Relaxed structures: P63mc GaN(11-20) on Fd-3m Si(110)

2 cells of GaN(11-20) on 3 of Si(110), with [0001] along [001]; the film is strained by +4.8% and +4.5% in the plane and −2.2% along its normal. The learned potential PET-MAD placed the film on the substrate, for up to three pairs of terminations. DFT then relaxed up to 6 Å on each side of the interface, with the rest of the substrate held and the rest of the film rigid, and the same atoms of each slab alone.

The interface (48 Ga, 6 H, 48 N and 72 Si atoms), relaxed in r2SCAN+rVV10:
174
Lattice="0 5.431 0 -11.5209 0 0 0 0 56" pbc="T T F"
H -11.513 2.223 7.483
H -7.673 2.223 7.483
H -3.832 2.223 7.483
H -9.589 4.58 7.483
H -5.749 4.58 7.483
H -1.909 4.58 7.483
Si -9.593 0.02 8.699
Si -5.753 0.02 8.699
Si -1.913 0.02 8.699
Si -11.513 1.355 8.7
Si -7.672 1.355 8.7
Si -3.832 1.355 8.7
Si -11.515 2.723 10.599
Si -7.675 2.723 10.599
Si -3.834 2.723 10.599
Si -9.594 4.077 10.598
Si -5.754 4.077 10.598
Si -1.914 4.077 10.598
Si -9.599 0.004 12.513
Si -5.758 0.004 12.513
Si -1.918 0.004 12.513
Si -11.517 1.359 12.512
Si -7.677 1.359 12.512
Si -3.836 1.359 12.512
Si -7.681 2.716 14.426
Si -3.84 2.716 14.426
Si 0 2.716 14.426
Si -9.601 4.073 14.426
Si -5.76 4.073 14.426
Si -1.92 4.073 14.426
Si -9.601 0 16.346
Si -5.76 0 16.346
Si -1.92 0 16.346
Si -7.681 1.358 16.346
Si -3.84 1.358 16.346
Si 0 1.358 16.346
Si -7.681 2.716 18.267
Si -3.84 2.716 18.267
Si 0 2.716 18.267
Si -9.601 4.073 18.267
Si -5.76 4.073 18.267
Si -1.92 4.073 18.267
Si -9.601 0 20.187
Si -5.76 0 20.187
Si -1.92 0 20.187
Si -7.681 1.358 20.187
Si -3.84 1.358 20.187
Si 0 1.358 20.187
Si -7.681 2.716 22.107
Si -3.84 2.716 22.107
Si 0 2.716 22.107
Si -9.601 4.073 22.107
Si -5.76 4.073 22.107
Si -1.92 4.073 22.107
Si -9.601 0 24.027
Si -5.76 0 24.027
Si -1.92 0 24.027
Si -7.681 1.358 24.027
Si -3.84 1.358 24.027
Si 0 1.358 24.027
Si -11.485 2.809 25.837
Si -1.929 4.042 25.887
Si -7.653 2.694 26.012
Si -3.853 2.682 25.976
Si -9.541 4.117 26.003
Si -5.754 4.058 25.973
Si -1.853 0.027 27.715
Si -11.501 1.435 27.663
Si -3.848 1.207 27.838
Si -9.6 0.14 27.896
Si -7.595 1.368 28.004
Si -5.767 5.303 27.977
Si -1.831 4.068 29.538
Si -11.464 2.724 29.556
Si -3.562 2.562 29.685
Si -10.079 4.523 29.937
Si -5.539 3.956 29.963
Si -7.154 2.055 30.251
Ga -10.606 1.618 31.444
N -3.327 2.113 31.424
Ga -8.307 4.147 31.363
N -10.727 5.149 31.445
Ga -5.174 1.314 31.527
N -8.488 2.123 31.475
N -4.928 4.775 31.483
Ga -2.991 4.333 31.565
Ga -2.036 1.536 32.893
Ga -0.107 4.284 32.922
N -0.134 2.269 32.995
N -7.658 4.841 33.043
Ga -7.731 1.414 33.103
Ga -5.822 4.1 33.109
N -1.995 4.964 33.08
N -5.898 2.123 33.163
Ga -10.671 1.504 34.543
N -2.968 2.189 34.534
Ga -8.759 4.178 34.544
N -10.625 4.91 34.526
Ga -4.83 1.463 34.62
N -8.785 2.158 34.575
Ga -2.953 4.207 34.607
N -4.825 4.875 34.602
Ga -7.758 1.475 36.124
Ga -1.976 1.494 36.102
N -5.871 2.167 36.143
N -0.106 2.184 36.121
Ga -5.856 4.188 36.138
Ga -0.079 4.209 36.1
N -7.739 4.879 36.103
N -1.955 4.9 36.14
Ga -10.627 1.484 37.669
Ga -4.866 1.484 37.669
N -8.743 2.175 37.669
N -2.982 2.175 37.669
Ga -8.727 4.2 37.672
Ga -2.967 4.2 37.672
N -10.61 4.889 37.671
N -4.849 4.889 37.671
Ga -7.747 1.484 39.226
Ga -1.986 1.484 39.226
N -5.862 2.175 39.226
N -0.102 2.175 39.226
Ga -5.847 4.2 39.228
Ga -0.086 4.2 39.228
N -7.729 4.889 39.228
N -1.969 4.889 39.228
Ga -10.627 1.484 40.783
Ga -4.866 1.484 40.783
N -8.743 2.175 40.782
N -2.982 2.175 40.782
Ga -8.727 4.2 40.785
Ga -2.967 4.2 40.785
N -10.61 4.889 40.785
N -4.849 4.889 40.785
Ga -7.747 1.484 42.339
Ga -1.986 1.484 42.339
N -5.862 2.175 42.339
N -0.102 2.175 42.339
Ga -5.847 4.2 42.341
Ga -0.086 4.2 42.341
N -7.729 4.889 42.341
N -1.969 4.889 42.341
Ga -10.627 1.484 43.896
Ga -4.866 1.484 43.896
N -8.743 2.175 43.895
N -2.982 2.175 43.895
Ga -8.727 4.2 43.898
Ga -2.967 4.2 43.898
N -10.61 4.889 43.898
N -4.849 4.889 43.898
Ga -7.74 1.479 45.423
Ga -1.98 1.479 45.423
Ga -5.854 4.195 45.423
Ga -0.094 4.195 45.423
N -5.853 2.168 45.45
N -0.093 2.168 45.45
N -7.74 4.883 45.451
N -1.98 4.883 45.451
N -8.752 2.182 47.034
N -2.992 2.182 47.034
N -10.605 4.897 47.035
N -4.845 4.897 47.035
Ga -10.605 1.488 47.063
Ga -4.844 1.488 47.063
Ga -8.75 4.205 47.064
Ga -2.99 4.205 47.064
Ga -7.529 1.352 48.293
Ga -1.768 1.352 48.293
Ga -6.064 4.068 48.297
Ga -0.303 4.068 48.297
N -5.904 2.237 48.492
N -0.143 2.237 48.492
N -7.69 4.951 48.494
N -1.93 4.951 48.494

The strained slab of P63mc GaN(11-20) alone (48 Ga and 48 N atoms), relaxed in r2SCAN+rVV10:
96
Lattice="0 5.431 0 -11.5209 0 0 0 0 30.24" pbc="T T F"
N -8.711 2.297 6.637
N -2.95 2.297 6.637
N -10.491 5.013 6.638
N -4.731 5.013 6.638
Ga -10.336 1.412 6.831
Ga -4.575 1.412 6.831
Ga -8.866 4.128 6.831
Ga -3.106 4.127 6.831
Ga -7.652 1.55 8.063
Ga -1.892 1.55 8.062
N -5.798 2.244 8.095
N -0.038 2.244 8.095
Ga -5.79 4.266 8.063
Ga -0.029 4.266 8.063
N -7.644 4.959 8.096
N -1.883 4.96 8.096
Ga -10.548 1.542 9.698
Ga -4.787 1.542 9.698
N -8.661 2.228 9.681
N -2.9 2.228 9.681
Ga -8.654 4.257 9.699
Ga -2.894 4.257 9.699
N -10.542 4.944 9.682
N -4.782 4.944 9.682
Ga -7.673 1.544 11.225
Ga -1.913 1.544 11.225
N -5.793 2.234 11.231
N -0.033 2.234 11.23
Ga -5.769 4.259 11.226
Ga -0.009 4.259 11.226
N -7.649 4.95 11.232
N -1.889 4.95 11.232
Ga -10.552 1.543 12.782
Ga -4.791 1.543 12.782
N -8.668 2.234 12.781
N -2.907 2.234 12.781
Ga -8.652 4.259 12.784
Ga -2.892 4.259 12.784
N -10.535 4.948 12.784
N -4.774 4.948 12.784
Ga -7.672 1.543 14.338
Ga -1.911 1.543 14.338
N -5.787 2.234 14.338
N -0.027 2.234 14.338
Ga -5.772 4.259 14.34
Ga -0.012 4.259 14.34
N -7.654 4.948 14.34
N -1.894 4.948 14.34
Ga -10.552 1.543 15.895
Ga -4.791 1.543 15.895
N -8.668 2.234 15.895
N -2.907 2.234 15.895
Ga -8.652 4.259 15.897
Ga -2.892 4.259 15.897
N -10.535 4.948 15.897
N -4.774 4.948 15.897
Ga -7.672 1.543 17.451
Ga -1.911 1.543 17.451
N -5.787 2.234 17.451
N -0.027 2.234 17.451
Ga -5.772 4.259 17.453
Ga -0.012 4.259 17.453
N -7.654 4.948 17.453
N -1.894 4.948 17.453
Ga -10.552 1.543 19.008
Ga -4.791 1.543 19.008
N -8.668 2.234 19.008
N -2.907 2.234 19.008
Ga -8.652 4.259 19.01
Ga -2.892 4.259 19.01
N -10.535 4.948 19.01
N -4.774 4.948 19.01
Ga -7.665 1.538 20.535
Ga -1.905 1.538 20.535
Ga -5.779 4.254 20.536
Ga -0.019 4.254 20.536
N -5.778 2.227 20.562
N -0.018 2.227 20.562
N -7.666 4.942 20.563
N -1.905 4.942 20.563
N -8.678 2.241 22.146
N -2.917 2.241 22.146
N -10.53 4.956 22.147
N -4.77 4.956 22.147
Ga -10.53 1.547 22.175
Ga -4.769 1.547 22.175
Ga -8.675 4.264 22.176
Ga -2.915 4.264 22.176
Ga -7.454 1.411 23.405
Ga -1.693 1.411 23.405
Ga -5.989 4.127 23.409
Ga -0.228 4.127 23.409
N -5.829 2.296 23.604
N -0.068 2.296 23.604
N -7.615 5.01 23.606
N -1.855 5.01 23.606
